Relaxed surfaces of Y2AlLiB8 (Amm2)

Miller indices refer to the conventional cell with roughly a = 3.5 Å, b = 9.4 Å, c = 7.3 Å. A slab's termination, or an adsorbate's site, needn't be the most stable one. Unless it was free, the lattice is the bulk crystal's, which may come from another functional.

A (111) slab (4 Al, 32 B, 4 Li and 8 Y atoms), relaxed in r2SCAN with the first 16 atoms held:
48
Lattice="5.9597 0 0 1.4543 6.7676 0 0 0 26.9973" pbc="T T F"
B 4.264 6.438 11.936
B 6.122 6.462 11.922
Al 0.764 2.827 12.074
Y 3.722 2.174 12.472
B 6.622 5.044 12.786
B 3.783 4.905 12.87
B 2.184 4.282 13.25
B 5.272 4.145 13.333
Y 0.783 0.218 13.664
Li 5.16 6.372 14.038
B 1.707 2.709 14.208
B 5.765 2.698 14.214
B 2.809 1.502 14.943
B 4.667 1.526 14.929
Al 6.723 4.659 15.081
Y 3.722 4.006 15.479
Y 2.238 3.485 7.718
Li 5.177 2.723 8.042
B 1.373 5.774 8.331
B 3.06 5.753 8.351
B 6.108 4.638 8.745
B 4.271 4.609 8.772
Al 0.775 0.904 9.124
Y 3.734 0.253 9.458
B 6.625 3.16 9.647
B 3.778 2.989 9.749
B 2.194 2.413 10.162
B 5.265 2.303 10.27
Y 2.247 5.124 10.75
Li 5.153 4.52 10.98
B 1.714 0.889 11.216
B 5.757 0.886 11.229
B 5.172 0.086 15.792
B 3.783 6.75 15.922
B 2.193 6.101 16.254
B 5.26 5.97 16.393
Y 0.76 2.095 16.641
Li 3.707 1.414 16.968
B 1.703 4.549 17.309
B 5.75 4.532 17.366
B 2.79 3.408 18.002
B 4.584 3.378 17.993
Al 6.818 6.445 18.018
Y 3.727 5.956 18.492
B 2.105 1.931 18.894
B 5.214 1.942 18.907
B 3.649 2.346 19.036
B 0.653 1.219 19.101

A (111) slab (8 Al, 64 B, 8 Li and 16 Y atoms), relaxed in r2SCAN with the first 34 atoms held:
96
Lattice="5.9597 0 0 2.9086 13.5353 0 0 0 27.3279" pbc="T T F"
B 4.264 6.438 11.936
B 6.122 6.462 11.922
B 5.718 13.206 11.936
B 7.576 13.229 11.922
Al 0.764 2.827 12.074
Al 2.218 9.595 12.074
Y 3.722 2.174 12.472
Y 5.176 8.942 12.472
B 6.622 5.044 12.786
B 8.076 11.811 12.786
B 3.783 4.905 12.87
B 5.237 11.673 12.87
B 2.184 4.282 13.25
B 3.638 11.05 13.25
B 5.272 4.145 13.333
B 6.726 10.912 13.333
Y 0.783 0.218 13.664
Y 2.238 6.986 13.664
Li 5.16 6.372 14.038
Li 6.614 13.14 14.038
B 1.707 2.709 14.208
B 5.765 2.698 14.214
B 3.162 9.477 14.208
B 7.219 9.466 14.214
B 2.809 1.502 14.943
B 4.667 1.526 14.929
B 4.264 8.27 14.943
B 6.122 8.294 14.929
Al 6.723 4.659 15.081
Al 8.178 11.427 15.081
Y 3.722 4.006 15.479
Y 5.176 10.774 15.479
B 5.168 0.108 15.793
B 6.622 6.875 15.793
Y 3.679 10.287 7.73
Li 5.135 2.871 7.882
Li 6.645 9.536 8.056
B 1.389 5.458 8.323
B 2.994 5.563 8.34
B 4.5 12.545 8.376
B 2.835 12.566 8.352
B 5.727 11.406 8.784
B 7.556 11.44 8.78
B 4.26 4.612 8.912
B 6.021 4.654 8.854
Al 2.235 7.72 9.126
Al 0.77 0.94 9.166
Y 3.727 0.282 9.471
Y 5.167 7.02 9.456
B 0.701 3.184 9.638
B 5.231 9.758 9.736
B 8.08 9.975 9.696
B 3.762 3.045 9.778
B 2.192 2.446 10.149
B 5.266 2.313 10.221
B 3.644 9.199 10.169
B 6.719 9.067 10.254
Y 2.248 5.113 10.757
Y 3.705 11.9 10.762
Li 5.15 4.516 11.019
Li 6.608 11.294 10.981
B 1.714 0.901 11.232
B 5.755 0.885 11.221
B 3.167 7.645 11.198
B 7.212 7.643 11.207
B 3.784 6.752 15.905
B 5.231 13.518 15.911
B 2.199 6.111 16.243
B 3.635 12.891 16.286
B 5.27 5.989 16.393
B 6.715 12.749 16.385
Y 2.225 8.852 16.612
Y 0.769 2.101 16.663
Li 5.169 8.175 16.94
Li 3.715 1.428 16.976
B 1.722 4.575 17.293
B 5.766 4.564 17.345
B 3.154 11.326 17.288
B 7.174 11.294 17.289
B 2.813 3.433 17.988
B 4.621 3.405 17.973
Al 6.832 6.473 18.014
B 6.062 10.14 18.036
B 4.208 10.168 18.038
Al 8.243 13.238 18.15
Y 3.722 5.987 18.48
Y 5.178 12.755 18.471
B 6.633 8.643 18.842
B 2.142 2.004 18.912
B 5.266 2.062 18.936
B 3.543 8.679 18.889
B 5.089 8.96 18.961
B 0.699 1.333 19.129
B 3.694 2.411 19.051
B 2.107 7.966 19.121
Y 8.071 10.534 19.648

A (120) slab (8 Al, 64 B, 8 Li and 16 Y atoms), relaxed in r2SCAN:
96
Lattice="7.3281 0 0 0 11.7457 0 0 0 26.5722" pbc="T T F"
Li 6.049 11.731 7.445
Al 1.345 0.083 7.683
B 1.658 2.237 8.313
B 0.061 1.748 8.357
B 5.304 8.07 8.379
B 5.781 1.86 8.501
B 3.771 7.605 8.491
B 2.277 7.044 8.688
Y 0.024 4.301 8.777
Y 3.659 10.159 8.772
B 4.518 0.924 8.999
B 2.767 1.025 9.036
B 6.398 6.862 9.102
B 0.751 6.756 9.159
Y 7.326 9.345 9.249
Y 3.662 3.518 9.31
B 7.267 0.327 9.45
B 3.614 6.206 9.517
B 5.68 11.517 9.831
B 1.998 5.702 9.908
B 5.236 5.678 9.908
B 1.587 11.578 9.932
Al 1.249 2.089 10.527
Al 4.904 7.96 10.532
Li 6.022 2.107 10.605
Li 2.339 8.009 10.605
B 1.632 4.332 10.949
B 5.663 4.314 10.949
B 1.981 10.194 10.939
B 5.274 10.22 10.944
B 7.298 3.844 11.345
B 3.623 9.721 11.343
Y 3.658 0.597 11.575
Y 7.29 6.461 11.613
B 2.781 3.15 11.868
B 4.555 3.138 11.873
B 0.875 9.028 11.858
B 6.425 9.042 11.871
Y 7.326 11.57 12.142
Y 3.669 5.69 12.19
B 7.304 2.481 12.397
B 3.62 8.354 12.383
B 1.618 1.968 12.791
B 5.681 1.973 12.772
B 2.002 7.847 12.764
B 5.264 7.84 12.794
Al 1.231 4.218 13.293
Li 6.009 4.212 13.302
Li 2.345 10.105 13.27
Al 4.895 10.099 13.28
B 2.017 0.598 13.8
B 5.282 0.603 13.782
B 1.6 6.477 13.778
B 5.666 6.471 13.809
B 3.64 0.09 14.175
B 7.284 5.964 14.189
Y 3.662 2.747 14.43
Y 0.005 8.627 14.382
B 2.761 5.275 14.701
B 4.539 5.289 14.714
B 0.891 11.179 14.699
B 6.445 11.167 14.704
Y 7.322 1.975 14.997
Y 3.625 7.856 14.959
B 7.287 4.597 15.229
B 3.634 10.473 15.227
B 1.61 4.097 15.628
B 5.645 4.123 15.633
B 1.999 10.003 15.623
B 5.296 9.985 15.623
Li 2.358 0.464 15.967
Al 4.913 0.482 16.046
Li 6.003 6.308 15.967
Al 1.24 6.357 16.041
B 5.252 2.739 16.64
B 2.016 2.8 16.741
B 1.572 8.639 16.664
B 5.662 8.615 16.665
B 3.603 2.244 17.122
B 7.278 8.111 17.056
Y 3.662 4.972 17.323
Y 7.326 10.8 17.262
B 4.415 7.561 17.413
B 6.431 1.546 17.537
B 2.734 7.455 17.47
B 0.854 1.647 17.574
Y 7.324 4.158 17.8
Y 3.688 10.016 17.795
B 5.941 7.273 17.884
B 2.117 0.712 18.071
B 0.107 6.712 18.081
B 3.725 0.823 18.215
B 1.64 6.247 18.193
B 5.322 0.334 18.259
Al 5.009 2.488 18.889
Li 2.385 2.586 19.127

A (131) slab (5 Al, 40 B, 5 Li and 10 Y atoms), relaxed in r2SCAN with the first 24 atoms held:
60
Lattice="6.9221 0 0 -2.0879 7.8575 0 0 0 25.3118" pbc="T T F"
Y 4.257 0.87 10.649
B -0.026 1.516 10.714
Al -0.891 5.178 10.816
B 4.31 3.581 10.889
B -0.083 7.359 10.938
B 1.227 6.179 10.972
B 6.483 0.361 12.11
B 3.365 2.95 12.23
B -1.246 7.05 12.156
Li 1.641 1.388 12.272
B 0.817 4.989 12.398
Y 3.446 5.649 12.457
Y 6.048 2.923 12.879
B 1.765 3.569 12.944
Al 0.9 7.231 13.046
B -0.821 5.635 13.119
B 5.106 0.375 13.202
B 3.796 1.556 13.167
B 1.352 2.415 14.339
B 2.633 1.247 14.386
Li 3.432 3.442 14.502
B 5.156 5.003 14.459
B 2.608 7.043 14.628
Y -1.685 7.703 14.687
Li 2.805 5.05 7.565
B 2.008 2.879 7.809
B 0.792 3.82 7.827
Y -0.178 1.449 8.045
B 4.111 0.838 8.11
B 4.284 6.512 8.213
Y 0.307 6.643 8.445
B 2.861 7.3 8.427
B 2.549 1.455 8.548
Al 4.23 3.021 8.538
B 5.026 5.14 8.522
B -0.62 4.03 8.651
B 3.874 5.014 9.841
B 2.544 6.102 9.825
B 1.551 0.86 9.952
B 5.946 2.927 10.188
Li 4.693 7.243 10.181
Y 1.665 3.576 10.256
Y 0.917 4.985 15.034
Al 4.792 1.433 15.228
B 3.564 5.637 15.189
B 0.004 2.472 15.386
B 5.6 3.627 15.393
B 0.971 7.707 15.394
B 3.18 4.49 16.619
B 4.46 3.328 16.71
Li 5.222 5.526 16.753
B -0.032 7.101 16.854
B 6.537 1.285 16.969
Y 2.311 1.969 16.972
B 0.63 0.022 17.197
B 4.934 1.859 17.445
Al -0.337 3.481 17.382
Y 2.676 7.102 17.365
B 1.728 4.654 17.48
B 0.509 5.629 17.516

A (122) slab (5 Al, 40 B, 5 Li and 10 Y atoms), relaxed in r2SCAN with the first 24 atoms held:
60
Lattice="5.9597 0 0 1.4543 9.1101 0 0 0 25.3277" pbc="T T F"
Y 3.722 4.337 10.656
B 2.184 6.583 10.694
Li 5.16 8.816 10.748
B 5.272 6.481 10.818
B 2.809 1.796 10.976
B 4.667 1.814 10.955
B 1.707 5.415 12.118
B 5.765 5.407 12.128
B 5.168 0.761 12.239
Al 6.723 7.544 12.299
B 2.329 0.658 12.364
Y 0.783 2.884 12.427
B 0.73 0.195 12.928
Y 3.722 7.059 12.89
Li 3.706 2.428 12.982
B 3.817 0.093 13.052
B 2.809 4.518 13.21
B 4.667 4.536 13.189
B 1.707 8.137 14.351
B 5.765 8.128 14.361
Al 5.269 1.155 14.532
B 5.168 3.482 14.472
B 2.329 3.379 14.598
Y 6.743 5.606 14.66
B 7.369 9.01 7.839
Al 0.75 2.049 7.94
B 0.738 4.397 7.858
Y 2.244 6.503 7.944
B 3.024 9.001 7.858
B 3.743 4.087 8.118
Li 5.194 6.034 8.323
Y 3.737 1.493 8.423
B 5.283 3.727 8.425
B 2.197 3.757 8.367
B 6.092 8.164 8.616
B 4.285 8.14 8.665
B 1.687 2.646 9.928
B 5.78 2.652 9.913
B 6.616 7.118 9.954
Al 6.711 4.828 10.111
B 3.783 7.009 10.111
Y 0.8 0.144 10.297
Y 2.264 0.691 15.077
B 0.729 2.926 15.14
Li 3.712 5.127 15.123
B 3.825 2.809 15.294
B 2.834 7.316 15.489
B 4.661 7.331 15.473
B 6.187 1.806 16.649
B 4.354 1.775 16.669
Al 5.26 3.938 16.832
B 5.197 6.281 16.797
B 2.296 6.163 16.88
Y 6.743 8.38 16.903
B 3.798 5.55 17.244
B 6.702 5.718 17.201
Y 2.244 3.51 17.353
B 1.503 1.054 17.485
B 3.055 1.076 17.493
Li 3.744 7.832 17.598

A (102) slab (5 Al, 40 B, 5 Li and 10 Y atoms), relaxed in r2SCAN with the first 23 atoms held:
60
Lattice="6.9221 0 0 0.539 6.9011 0 0 0 27.7349" pbc="T T F"
Al 2.745 2.539 11.692
B 1.762 0.464 12.086
B 0.6 1.721 12.086
Li 7.069 6.539 12.468
B 5.402 4.997 12.728
B 3.073 0.788 13.221
B 1.025 3.002 13.221
Y 5.292 2.358 13.37
Y 2.762 5.093 13.37
B 7.002 4.457 13.504
B 4.989 6.634 13.504
B 2.662 2.463 14.025
Al 0.954 0.883 14.231
B 5.731 0.064 14.625
B 0.51 5.709 14.625
Li 5.278 4.882 15.007
B 3.611 3.34 15.266
B 6.156 1.346 15.76
B 1.821 6.032 15.76
Y 3.501 0.701 15.909
Y 0.971 3.436 15.909
B 5.211 2.8 16.043
B 3.197 4.977 16.043
B 2.186 2.022 8.239
B 3.348 0.857 8.341
Y 5.9 1.596 8.337
B 1.115 3.271 8.341
B 6.711 4.232 8.314
Y 2.051 5.757 8.337
B 4.742 6.361 8.314
B 6.32 5.846 8.845
Al 4.611 4.265 9.048
B 3.627 2.176 9.404
B 2.452 3.447 9.404
Li 1.369 1.266 10.061
B 7.256 6.711 10.127
B 4.853 2.468 10.664
B 2.838 4.647 10.664
B 6.249 1.416 10.929
Y 7.095 4.047 10.87
B 1.898 6.12 10.929
Y 4.587 6.759 10.87
B 4.462 4.127 11.443
B 0.876 0.811 16.593
Al 6.626 6.128 16.696
B 5.645 4.051 17.138
B 4.478 5.313 17.138
Li 3.49 3.228 17.475
B 1.822 1.685 17.906
B 6.948 4.377 18.316
B 4.905 6.586 18.316
Y 6.077 1.704 18.474
Y 2.172 5.926 18.474
B 3.468 1.138 18.618
B 1.405 3.369 18.618
B 6.485 5.998 18.912
Al 4.863 4.498 19.214
B 3.912 2.533 19.537
B 2.83 3.703 19.537
Li 1.983 1.834 20.267

A (100) slab (6 Al, 48 B, 6 Li and 12 Y atoms), relaxed in r2SCAN:
72
Lattice="5.9597 0 0 2.9086 11.5591 0 0 0 25.8632" pbc="T T F"
Li 6.66 6.529 7.757
Y 3.686 7.525 7.816
Y 6.636 9.939 7.763
Al 3.667 10.683 7.79
B 5.725 7.961 9.276
B 7.573 7.984 9.272
B 3.78 0.403 9.41
B 0.661 0.572 9.443
B 3.638 5.434 9.412
B 5.23 6.135 9.372
B 2.13 6.303 9.382
B 2.718 9.36 9.368
B 4.613 9.376 9.383
B 8.181 11.065 9.413
B 5.095 11.228 9.41
B 4.27 2.169 9.468
B 6.106 2.215 9.514
B 3.112 3.59 9.502
B 6.736 5.259 9.481
B 1.292 3.576 9.553
Y 2.243 1.745 11.093
Y 5.163 4.036 11.058
Li 5.152 1.002 11.198
Al 2.223 4.816 11.177
Li 6.612 6.823 11.153
Y 3.692 7.531 11.227
Y 6.631 9.8 11.21
Al 3.67 10.577 11.182
B 3.782 0.379 12.93
B 0.658 0.542 12.92
B 4.26 2.175 12.946
B 6.123 2.205 12.934
B 1.259 3.577 12.943
B 3.156 3.59 12.936
B 6.722 5.268 12.927
B 3.636 5.428 12.933
B 5.236 6.159 12.934
B 2.113 6.322 12.944
B 5.714 7.954 12.917
B 7.578 7.985 12.929
B 2.713 9.357 12.92
B 4.611 9.369 12.928
B 8.177 11.048 12.936
B 5.09 11.207 12.93
Y 2.238 1.751 14.636
Li 5.158 1.043 14.711
Y 5.176 4.02 14.653
Al 2.216 4.797 14.681
Li 6.606 6.782 14.665
Al 3.678 10.595 14.686
Y 3.698 7.525 14.77
Y 6.618 9.815 14.805
B 7.56 7.995 16.35
B 2.746 9.356 16.311
B 2.116 6.352 16.421
B 5.724 7.948 16.395
B 4.566 9.369 16.361
B 8.19 11.038 16.383
B 3.776 0.355 16.491
B 0.676 0.523 16.481
B 1.264 3.58 16.495
B 3.159 3.596 16.48
B 6.727 5.285 16.45
B 3.64 5.449 16.453
B 5.234 6.183 16.453
B 5.092 11.213 16.451
B 4.271 2.182 16.587
B 6.119 2.205 16.591
Y 2.232 1.745 18.047
Li 5.205 0.75 18.106
Y 5.182 4.16 18.1
Al 2.212 4.903 18.073
